Relaxed structures from a DFT study of interstitial F in amorphous In-Ga-Zn oxide (In:Ga:Zn = 1:1:4)

They can include metastable forms and reference structures, such as a clean host or a free molecule. Learned potentials proposed many of the starting structures, and made any amorphous part.

A periodic cell (FGa12In12O84Zn48, charge -1), relaxed in r2SCAN:
157
Lattice="12.4919 0 0 0 12.4919 0 0 0 12.4919" pbc="T T T"
Ga 2.548 1.982 0.124
Zn 0.635 7.045 0.064
Zn 5.351 10.916 0.142
O 2.918 4.7 0.154
O 2.027 0.206 0.316
O 9.616 5.965 0.298
O 5.415 7.5 0.333
O 5.709 0.329 0.431
In 7.419 6.364 0.371
Zn 3.815 6.482 0.386
O 6.41 4.572 0.466
O 11.312 0.918 0.797
O 8.544 2.219 0.85
O 9.625 9.06 0.938
F 3.185 9.455 0.934
O 8.477 11.851 1.03
Zn 11.594 9.642 1.383
Zn 2.712 11.236 1.503
Zn 0.417 0.276 1.565
Ga 7.343 3.395 1.553
O 3.28 2.433 1.79
Ga 3.068 4.262 1.923
O 0.755 10.839 1.88
In 9.664 0.837 2.03
Zn 4.975 1.185 1.99
Zn 10.148 5.303 2.04
O 0.252 6.755 1.994
Zn 5.484 8.414 2.05
O 5.663 10.347 2.013
O 7.293 7.429 2.161
O 3.785 5.988 2.356
Ga 8.87 8.351 2.475
Zn 7.421 11.155 2.459
O 6.047 2.64 2.641
O 8.327 4.533 2.627
O 3.604 12.43 2.785
O 0.736 1.483 3.138
O 9.76 6.913 3.111
O 10.691 11.881 3.139
O 1.752 4.434 3.21
In 1.912 6.675 3.196
O 11.528 9.184 3.306
Zn 0.141 3.315 3.487
O 11.019 4.312 3.503
O 8.361 9.775 3.542
Ga 0.73 9.927 3.519
Zn 11.57 7.226 3.562
O 2.063 8.721 3.596
Zn 4.932 11.318 3.649
Zn 2.656 1.445 3.696
Zn 7.679 6.029 3.689
O 9.039 1.727 3.828
O 6.602 12.376 3.761
O 5.042 8.319 3.997
Zn 12.102 0.208 4.114
Zn 9.25 3.587 4.126
Zn 4.755 6.391 4.143
Zn 10.134 10.395 4.176
Ga 5.74 3.331 4.334
O 6.055 5.106 4.472
O 3.954 2.891 4.699
Zn 6.789 8.995 4.69
Ga 7.67 0.925 4.818
O 0.642 11.116 4.87
O 2.951 6.295 5.007
O 7.682 7.388 5.016
Zn 3.426 8.938 4.962
Zn 2.455 4.256 5.136
O 3.938 10.847 5.287
O 6.92 2.492 5.497
O 0.437 3.682 5.511
O 11.727 6.94 5.497
O 2.279 1.068 5.708
O 9.126 4.808 5.731
O 11.686 0.705 5.894
In 11.235 4.891 5.934
Zn 2.215 11.629 5.919
O 8.695 0.057 6.118
O 10.402 9.967 6.09
O 6.761 10.217 6.13
Zn 3.94 1.789 6.368
Zn 0.633 1.936 6.357
Ga 10.971 8.229 6.62
O 2.564 8.463 6.614
Ga 5.237 11.053 6.638
O 5.33 0.396 6.746
In 7.93 6.441 6.732
Zn 11.861 11.246 6.676
Zn 8.513 10.712 6.786
Ga 10.12 0.962 6.87
Zn 8.106 3.393 6.921
Ga 2.788 6.623 6.912
O 2.77 4.674 7.024
O 10.082 2.76 7.17
O 9.602 7.441 7.532
O 1.146 11.22 7.551
O 6.892 4.845 7.655
O 4.406 6.572 7.844
Zn 4.865 4.598 7.882
O 11.941 4.96 8.031
O 4.557 2.62 8.104
Zn 1.3 4.159 8.145
O 12.05 8.57 8.106
O 4.553 10.172 8.094
Ga 5.992 1.366 8.189
In 1.573 9.235 8.243
O 10.858 12.331 8.17
O 7.668 2.003 8.278
O 0.57 2.221 8.322
Zn 5.221 8.338 8.343
O 7.07 7.597 8.421
Zn 11.287 3.137 8.639
O 1.735 6.962 8.672
O 8.383 10.42 8.7
Zn 0.747 0.257 8.778
In 12.147 6.713 9.238
In 8.905 8.456 9.338
Zn 4.044 11.467 9.412
O 5.72 0.067 9.519
O 2.666 0.441 9.488
Zn 3.071 2.402 9.54
In 7.054 5.78 9.62
Zn 9.893 11.627 9.618
O 2.366 4.286 9.774
In 3.365 6.283 9.918
Zn 7.236 11.423 9.943
O 5.148 5.079 10.11
In 8.476 2.453 10.165
O 8.629 4.564 10.168
O 10.327 7.16 10.228
O 4.428 8.168 10.16
O 1.482 9.875 10.248
O 10.61 2.795 10.412
O 12.471 12.171 10.588
O 8.624 0.29 10.652
O 10.107 10.042 10.75
Zn 12.094 10.085 10.851
Zn 10.238 5.178 11.048
O 7.612 7.36 11.016
Zn 1.982 11.801 11.04
Zn 5.227 0.975 11.164
O 6.662 2.337 11.163
O 12.308 5.665 11.179
Zn 5.999 8.517 11.225
Zn 3.017 9.078 11.32
O 3.87 10.921 11.316
In 11.813 1.48 11.421
O 3.877 2.323 11.38
Zn 1.326 4.459 11.437
Zn 5.327 3.759 11.532
O 6.906 10.241 11.498
O 2.402 7.211 11.711
O 0.956 2.645 11.986
Zn 10.345 7.756 12.097
Zn 8.808 10.432 12.229
O 12.108 8.699 12.28
Zn 7.601 0.782 12.382

A periodic cell (FGa12In12O84Zn48, charge -1), relaxed in HSE06:
157
Lattice="12.4919 0 0 0 12.4919 0 0 0 12.4919" pbc="T T T"
Ga 2.542 2.001 0.116
Zn 0.64 7.058 0.064
Zn 5.364 10.922 0.138
O 2.878 4.713 0.168
O 2.025 0.225 0.319
O 9.598 5.99 0.294
O 5.414 7.495 0.344
O 5.712 0.335 0.422
In 7.408 6.366 0.373
Zn 3.803 6.488 0.392
O 6.433 4.569 0.463
O 11.308 0.925 0.796
O 8.545 2.213 0.866
O 9.622 9.07 0.939
F 3.167 9.469 0.934
O 8.479 11.852 1.042
Zn 11.593 9.648 1.386
Zn 2.7 11.251 1.506
Zn 0.416 0.294 1.568
Ga 7.349 3.392 1.559
O 3.27 2.45 1.78
Ga 3.045 4.272 1.924
O 0.752 10.854 1.894
In 9.667 0.831 2.028
Zn 4.959 1.201 1.966
Zn 10.128 5.305 2.033
O 0.282 6.766 2.005
O 5.661 10.354 2.015
Zn 5.491 8.423 2.057
O 7.297 7.424 2.155
O 3.77 5.991 2.357
Ga 8.87 8.346 2.464
Zn 7.421 11.149 2.47
O 6.046 2.638 2.634
O 8.328 4.526 2.634
O 3.607 12.444 2.784
O 0.727 1.487 3.148
O 9.762 6.918 3.101
O 10.689 11.888 3.143
O 1.754 4.445 3.225
In 1.926 6.687 3.204
O 11.535 9.184 3.303
Zn 0.144 3.33 3.49
O 11.021 4.316 3.482
O 8.365 9.758 3.537
Ga 0.728 9.931 3.521
Zn 11.568 7.227 3.552
O 2.053 8.723 3.616
Zn 2.648 1.447 3.699
Zn 7.664 6.024 3.682
Zn 4.936 11.342 3.651
O 9.049 1.723 3.819
O 6.618 12.37 3.775
O 5.047 8.315 4.005
Zn 12.098 0.205 4.128
Zn 9.274 3.585 4.121
Zn 4.748 6.39 4.146
Zn 10.137 10.387 4.167
Ga 5.741 3.322 4.325
O 6.042 5.095 4.447
O 3.958 2.892 4.701
Zn 6.804 8.973 4.703
Ga 7.685 0.927 4.812
O 0.64 11.113 4.873
O 2.948 6.307 5.012
O 7.673 7.357 5.03
Zn 3.427 8.94 4.969
Zn 2.458 4.265 5.138
O 3.942 10.849 5.291
O 6.927 2.49 5.482
O 0.42 3.692 5.516
O 11.72 6.94 5.493
O 2.277 1.071 5.711
O 9.156 4.796 5.746
O 11.685 0.702 5.907
In 11.246 4.909 5.941
Zn 2.209 11.633 5.919
O 8.696 0.059 6.118
O 10.408 9.959 6.085
O 6.765 10.218 6.121
Zn 3.947 1.784 6.36
Zn 0.628 1.942 6.352
Ga 10.97 8.228 6.614
O 2.584 8.463 6.639
Ga 5.244 11.048 6.633
In 7.953 6.425 6.736
Zn 11.86 11.246 6.683
O 5.323 0.388 6.758
Zn 8.512 10.715 6.789
Ga 10.12 0.947 6.877
Zn 8.105 3.379 6.923
Ga 2.79 6.623 6.92
O 2.758 4.684 7.021
O 10.064 2.732 7.189
O 9.599 7.449 7.522
O 1.148 11.21 7.554
O 6.905 4.849 7.652
Zn 4.876 4.597 7.893
O 4.402 6.562 7.853
O 11.931 4.962 8.036
O 4.556 2.62 8.103
Zn 1.297 4.169 8.147
O 12.055 8.544 8.096
O 4.589 10.173 8.098
Ga 5.98 1.36 8.194
In 1.557 9.225 8.237
O 10.841 12.303 8.165
O 7.646 2.003 8.287
O 0.581 2.223 8.315
Zn 5.227 8.326 8.348
O 7.084 7.575 8.425
Zn 11.29 3.122 8.632
O 1.73 6.955 8.674
O 8.376 10.4 8.703
Zn 0.769 0.255 8.784
In 12.148 6.707 9.236
In 8.899 8.447 9.32
Zn 4.054 11.459 9.415
O 5.717 0.071 9.527
O 2.676 0.441 9.494
Zn 3.078 2.409 9.543
In 7.065 5.767 9.616
Zn 9.875 11.617 9.618
O 2.369 4.298 9.773
In 3.365 6.286 9.91
Zn 7.224 11.41 9.945
O 5.158 5.089 10.107
In 8.479 2.439 10.151
O 8.635 4.549 10.151
O 10.326 7.177 10.211
O 4.432 8.157 10.16
O 1.484 9.87 10.228
O 10.598 2.724 10.387
O 12.483 12.179 10.593
O 8.604 0.275 10.65
O 10.11 10.041 10.755
Zn 12.1 10.093 10.85
Zn 10.206 5.227 11.045
O 7.607 7.331 11.016
Zn 1.994 11.813 11.045
Zn 5.232 0.992 11.165
O 6.68 2.338 11.16
O 12.297 5.681 11.169
Zn 6.003 8.493 11.23
Zn 3.015 9.078 11.305
O 3.866 10.92 11.319
In 11.815 1.473 11.427
O 3.88 2.337 11.384
Zn 1.313 4.463 11.427
Zn 5.357 3.762 11.518
O 6.902 10.226 11.497
O 2.407 7.207 11.698
O 0.949 2.643 11.97
Zn 10.338 7.787 12.08
Zn 8.803 10.44 12.228
O 12.108 8.708 12.284
Zn 7.609 0.785 12.389
